Relaxed point defects in AcB3C3 (Pm-3n)

Each is one defect in a periodic cell, named by the atoms that it adds and removes. Nearby atoms may have rearranged, and its site needn't be the most stable one. Unless it was free, the lattice is the bulk crystal's, which may come from another functional.

Ac in place of one C atom (Ac17B48C47, charge +2, atomic moments summing to 0.7 μB), loosely relaxed in r2SCAN:
112
Lattice="9.999 0 0 0 9.999 0 0 0 9.999" pbc="T T T"
Ac 4.957 0.064 0.046
B 7.489 1.248 0.008
Ac 1.585 1.841 0.001
C 6.297 2.509 0.009
C 3.885 2.884 0.009
B 7.531 6.253 -0.001
B 2.366 9.64 0.32
B 0.008 7.409 1.239
B 4.998 7.516 1.244
C 7.464 0.027 1.269
B 4.995 2.616 1.265
C 7.532 5.01 1.255
C 2.541 5.051 1.262
B 9.761 2.553 1.526
C 2.646 0.258 1.623
Ac 2.514 7.611 2.43
B 6.252 0.031 2.527
B 8.727 0.025 2.522
C 9.937 1.28 2.541
C 5.014 3.817 2.534
B 6.259 5.041 2.517
B 8.733 5.032 2.506
B 1.245 5.064 2.498
B 3.771 5.073 2.486
C 0 6.268 2.491
C 5.015 6.294 2.491
Ac 7.496 7.52 2.517
C 0.023 8.774 2.49
C 5.009 8.785 2.528
B 1.249 0.106 2.559
B 3.824 0.074 2.636
C 5.02 1.316 2.564
Ac 7.409 2.533 2.559
C 9.935 3.79 2.557
Ac 2.565 2.644 2.689
C 2.484 5.076 3.745
B 0.014 7.529 3.724
B 5.004 7.539 3.744
C 7.487 0.011 3.763
B 5.02 2.537 3.796
B 9.96 2.532 3.79
C 7.481 5.039 3.75
C 2.491 0.039 3.859
B 2.484 6.278 4.932
Ac 5.015 0.004 5.042
Ac 9.977 0.008 5.018
B 2.483 1.243 5.032
B 7.49 1.259 5.004
C 1.219 2.539 4.999
C 3.756 2.538 5.018
C 6.231 2.526 5.01
C 8.72 2.517 5.011
B 7.482 3.789 5.006
B 2.475 3.852 4.996
Ac 5.006 5.059 4.977
Ac 9.949 5.051 4.967
B 7.48 6.282 4.988
C 1.238 7.526 4.96
C 3.752 7.527 4.967
C 6.248 7.524 4.99
C 8.737 7.525 4.984
B 2.485 8.774 5
B 7.489 8.769 4.997
B 4.984 2.534 6.234
B 9.95 2.533 6.213
C 2.484 5.022 6.204
C 7.481 5.029 6.218
B 5.014 7.514 6.227
B 9.976 7.506 6.219
C 2.486 0.022 6.304
C 7.48 0.025 6.254
Ac 2.521 2.586 7.303
Ac 2.513 7.422 7.335
C 9.907 3.779 7.41
B 6.257 5.022 7.449
B 8.717 5.013 7.444
C 9.972 6.234 7.433
B 6.21 0.002 7.526
B 8.706 0.011 7.483
C 4.931 1.263 7.546
C 9.931 1.271 7.502
Ac 7.378 2.511 7.457
C 5.007 3.785 7.468
B 1.218 5.017 7.453
B 3.786 5.01 7.479
C 5.025 6.255 7.455
Ac 7.483 7.502 7.469
C 4.992 8.746 7.494
C 9.983 8.726 7.476
B 3.727 9.955 7.526
B 1.25 9.931 7.552
B 9.765 2.566 8.447
C 2.539 5.011 8.691
C 7.523 5.001 8.721
B -0.001 7.379 8.671
B 4.995 7.49 8.706
C 2.482 9.673 8.737
C 7.438 9.997 8.739
B 4.981 2.597 8.756
B 2.48 8.219 9.751
B 2.52 6.176 9.945
C 1.174 7.283 9.886
C 3.804 7.346 9.924
C 8.845 2.513 9.992
B 7.539 3.765 9.993
B 2.831 4.079 9.988
Ac 0.023 4.924 9.973
Ac 5.181 5.119 9.984
C 8.71 7.416 9.99
C 6.247 7.527 9.987
B 7.399 8.718 9.99
Ac 9.706 9.666 9.972

Ac in place of one C atom (Ac17B48C47, charge +4, atomic moments summing to 0.7 μB), loosely relaxed in r2SCAN:
112
Lattice="9.999 0 0 0 9.999 0 0 0 9.999" pbc="T T T"
C 3.8 2.811 0.001
Ac 0.954 2.46 0.536
C 7.508 0.031 1.225
B 4.999 2.584 1.22
C 7.531 5.022 1.212
C 2.602 5.051 1.226
B 5.006 7.527 1.242
B 0.015 7.507 1.26
C 2.547 9.898 1.335
C 0.015 3.97 2.286
C 0.058 1.09 2.438
Ac 7.507 2.513 2.437
B 1.258 5.035 2.423
B 6.275 0.02 2.483
C 5.019 1.247 2.473
C 5.055 3.777 2.509
B 3.794 5.014 2.474
B 6.285 5.004 2.491
B 8.772 5.055 2.458
C 0.022 6.297 2.454
C 5.025 6.262 2.479
Ac 2.532 7.468 2.52
Ac 7.494 7.513 2.499
C 0.002 8.729 2.474
C 5.027 8.752 2.5
B 1.258 9.965 2.486
B 3.793 9.951 2.504
B 8.771 9.99 2.504
Ac 2.794 2.493 2.782
B 0.055 2.579 2.842
C 7.507 0.007 3.739
C 2.48 4.978 3.734
C 7.521 4.996 3.725
B 0.009 7.496 3.708
B 5.016 7.499 3.731
B 5.078 2.506 3.786
C 2.5 9.982 3.768
B 9.898 2.462 4.392
Ac 9.981 5.059 4.945
B 7.473 1.219 5.014
C 6.227 2.491 4.97
B 7.481 3.754 4.999
Ac 5.002 5.028 4.977
B 2.485 6.222 4.971
B 7.493 6.249 4.965
C 1.255 7.49 4.964
C 3.754 7.484 4.972
C 6.248 7.502 4.963
C 8.738 7.482 4.969
B 2.505 8.735 4.981
B 7.484 8.744 4.971
Ac 9.975 9.879 4.994
Ac 5.007 9.97 4.988
B 2.478 1.193 5.068
C 3.753 2.498 5.06
B 2.47 3.758 5.068
C 1.26 2.468 5.184
C 8.661 2.455 5.242
B 4.943 2.505 6.229
C 2.487 4.99 6.233
C 7.476 5.011 6.208
B 5.004 7.495 6.212
B 9.994 7.478 6.214
C 2.495 9.972 6.236
C 7.451 9.99 6.229
B 9.947 2.478 6.37
Ac 7.26 2.5 7.404
B 6.233 5.033 7.448
C -0.001 6.257 7.433
Ac 2.53 7.445 7.41
Ac 7.473 7.503 7.43
C 9.986 8.718 7.439
C 4.929 1.233 7.503
C 9.942 1.202 7.497
Ac 2.509 2.464 7.549
C 4.965 3.775 7.472
C 9.944 3.774 7.47
B 1.244 4.997 7.452
B 3.76 4.992 7.47
B 8.704 5.001 7.453
C 5.001 6.262 7.46
C 4.996 8.738 7.46
B 1.228 9.939 7.455
B 3.757 9.939 7.46
B 6.215 9.967 7.477
B 8.689 9.994 7.464
B 9.618 2.504 8.392
B 0.015 7.497 8.63
C 2.494 9.826 8.623
C 2.525 5.033 8.72
C 7.482 5.036 8.687
B 4.992 7.529 8.703
C 7.45 9.967 8.701
B 4.943 2.576 8.765
C 8.609 2.517 9.613
B 7.488 1.273 9.902
B 7.512 3.765 9.889
Ac 9.924 5.201 9.89
B 2.51 8.594 9.942
Ac 9.822 9.786 9.92
Ac 5.039 0.038 9.985
B 2.435 0.427 9.964
C 6.22 2.522 9.99
B 2.868 4.086 9.978
Ac 5.166 5.126 9.969
B 2.527 6.27 9.967
B 7.494 6.313 9.962
C 1.263 7.498 9.959
C 3.766 7.502 9.964
C 6.255 7.543 9.976
C 8.717 7.499 9.955
B 7.451 8.734 9.96

Ac in place of one C atom (Ac17B48C47, charge -2, atomic moments summing to 0.7 μB), relaxed in r2SCAN:
112
Lattice="9.999 0 0 0 9.999 0 0 0 9.999" pbc="T T T"
B 2.767 0.919 0.034
Ac 4.965 4.935 0.022
B 7.404 6.258 0.047
C 1.245 7.514 0.04
C 3.763 7.485 0.025
C 6.25 7.472 0.031
B 2.533 8.708 0.031
B 7.522 8.725 0.042
Ac 5.122 9.884 0.004
B 7.504 1.253 0.104
B 7.472 3.721 0.124
B 2.406 4.415 0.133
B 2.495 6.346 0.061
C 8.727 7.539 0.056
Ac 9.991 9.904 0.062
Ac 9.82 5.181 0.17
C 8.616 2.477 0.344
B 4.96 2.394 1.212
C 7.424 5.01 1.321
B 4.999 7.469 1.297
B 9.992 7.521 1.344
C 2.585 9.882 1.28
C 7.48 9.961 1.288
C 2.502 5.248 1.408
B 9.724 2.475 1.56
Ac 2.421 2.551 2.258
C 4.979 1.205 2.499
C 4.935 3.754 2.508
B 6.208 5.004 2.543
C 5.02 8.706 2.539
C 9.993 8.714 2.527
B 3.776 9.944 2.501
B 6.237 9.936 2.529
B 1.266 9.964 2.509
B 8.706 9.973 2.532
C 9.928 1.175 2.551
Ac 7.337 2.479 2.594
C 9.927 3.78 2.58
B 8.704 4.98 2.622
B 1.24 5.063 2.579
B 3.761 5.063 2.559
C 5.012 6.25 2.559
C 9.956 6.259 2.606
Ac 2.52 7.523 2.583
Ac 7.48 7.468 2.559
B 9.969 2.449 3.677
B 4.924 2.486 3.704
C 2.522 9.945 3.725
C 2.493 5.012 3.783
C 7.455 4.988 3.811
B 9.98 7.439 3.793
B 5.017 7.484 3.796
C 7.452 9.932 3.765
C 1.335 2.396 4.748
B 2.506 1.203 4.807
C 3.748 2.469 4.838
C 8.693 2.415 4.866
B 2.489 3.704 4.858
Ac 9.986 9.845 4.931
B 7.497 1.206 4.999
C 6.26 2.491 5.048
B 7.495 3.726 5.031
Ac 4.992 4.984 5.029
B 2.495 6.227 5.033
B 7.479 6.229 5.047
C 1.247 7.467 5.031
C 3.761 7.482 5.031
C 6.242 7.487 5.035
C 8.73 7.468 5.038
B 2.52 8.734 5.011
B 7.468 8.718 5.025
Ac 5.005 9.988 4.998
Ac 9.994 4.906 5.152
B 0.039 2.265 5.738
C 2.527 9.961 6.216
C 7.497 9.972 6.245
B 5.155 2.479 6.274
C 2.496 5.016 6.27
C 7.48 5.015 6.294
B 5.01 7.487 6.267
B 9.986 7.509 6.286
Ac 2.777 2.458 7.133
C 0.002 1.218 7.21
B 0.17 2.797 7.182
B 1.252 0.041 7.444
B 8.754 0.015 7.449
B 6.294 0.003 7.491
C 5.091 1.213 7.483
C 5.032 3.74 7.522
B 3.761 5.041 7.515
B 6.239 5.009 7.54
C 5.005 6.247 7.504
Ac 2.503 7.518 7.501
Ac 7.479 7.526 7.519
C 5.028 8.725 7.509
C 0.01 8.803 7.516
B 3.796 9.948 7.501
Ac 7.618 2.538 7.59
B 1.217 5.094 7.619
B 8.668 5.134 7.596
C 9.961 6.38 7.55
C 9.885 4.151 7.745
C 2.502 5.112 8.727
C 2.557 9.96 8.728
C 7.55 0.014 8.759
B 5.003 2.407 8.768
C 7.437 5.064 8.815
B 4.999 7.463 8.759
B 9.995 7.549 8.765
Ac 1.017 2.618 9.383
C 3.806 2.181 9.985
C 6.229 2.484 9.997

B in place of one C atom (Ac16B49C47, charge -1), relaxed in r2SCAN:
112
Lattice="9.999 0 0 0 9.999 0 0 0 9.999" pbc="T T T"
B 2.526 1.189 -0.001
B 7.494 1.249 -0.001
C 3.763 2.492 0.003
C 8.729 2.494 0.007
B 7.509 6.245 0
B 2.509 6.261 0
C 3.76 7.496 0.002
C 8.751 7.496 0.002
C 7.501 0.002 1.249
B 4.999 2.497 1.248
C 7.502 5 1.25
B 0 7.496 1.239
B 9.968 2.497 1.308
C 2.521 5.029 1.258
B 5.003 7.497 1.251
C 2.523 9.972 1.256
C 4.994 1.248 2.495
C 9.972 1.239 2.522
Ac 2.471 2.497 2.456
Ac 7.494 2.498 2.499
C 4.999 3.75 2.501
C 9.977 3.756 2.53
B 1.249 5.002 2.506
B 3.752 5.008 2.5
B 6.248 5.001 2.501
B 8.745 5 2.507
C 9.994 6.249 2.496
C 5.003 6.251 2.502
Ac 2.501 7.5 2.5
Ac 7.504 7.498 2.494
C 0.001 8.746 2.502
C 5.008 8.745 2.508
B 1.249 9.99 2.505
B 3.752 9.99 2.499
B 6.248 9.995 2.501
B 8.744 9.996 2.505
B 4.989 2.499 3.745
C 2.498 4.996 3.749
B 0 7.499 3.746
C 2.497 9.994 3.749
B 9.988 2.497 3.76
C 7.488 5.002 3.752
B 5.007 7.499 3.75
C 7.489 9.988 3.75
Ac 4.992 0.004 4.996
B 7.492 1.247 4.998
B 2.497 1.257 4.999
C 1.246 2.501 4.996
C 3.744 2.496 5
C 6.242 2.502 4.995
C 8.736 2.495 5.001
B 2.496 3.74 4.998
B 7.492 3.75 4.997
Ac 4.993 4.995 4.998
Ac 9.997 4.999 4.998
B 2.501 6.247 4.999
B 7.49 6.25 4.999
C 1.25 7.501 4.995
C 3.75 7.496 5.001
C 6.249 7.502 4.995
C 8.746 7.494 5.001
B 7.491 8.746 4.997
B 2.498 8.75 4.997
Ac 9.997 9.995 4.997
C 2.502 0.002 6.247
B 9.987 2.498 6.235
C 2.503 5.003 6.246
C 7.493 5.007 6.245
B 5.006 7.498 6.247
B 9.997 7.497 6.249
C 7.494 9.994 6.245
B 4.986 2.5 6.251
C 4.994 1.248 7.494
C 9.973 1.24 7.467
Ac 2.474 2.501 7.542
Ac 7.496 2.498 7.498
C 4.997 3.751 7.501
C 9.977 3.757 7.472
B 1.248 5.003 7.492
B 3.751 5.011 7.496
B 6.248 5 7.497
B 8.745 5.001 7.487
C 9.994 6.25 7.494
C 5.003 6.252 7.489
Ac 2.5 7.498 7.497
Ac 7.504 7.499 7.503
C 0 8.746 7.5
C 5.009 8.745 7.494
B 1.247 9.991 7.492
B 3.752 9.99 7.495
B 6.248 9.996 7.495
B 8.744 9.996 7.489
B 5 2.5 8.749
B 9.972 2.5 8.686
C 2.518 5.026 8.739
C 7.498 4.996 8.746
B 5.005 7.5 8.747
C 2.519 9.967 8.738
C 7.497 9.995 8.746
B 0.001 7.499 8.756
Ac 0.023 0.042 9.997
Ac 5.002 -0.001 9.998
B 1.248 2.502 9.994
C 6.247 2.504 9.992
B 7.494 3.747 9.997
B 2.52 3.811 9.996
Ac 0.022 4.954 9.996
Ac 4.999 4.999 9.998
C 1.252 7.5 9.994
C 6.255 7.501 9.995
B 2.508 8.736 9.996
B 7.507 8.75 9.996
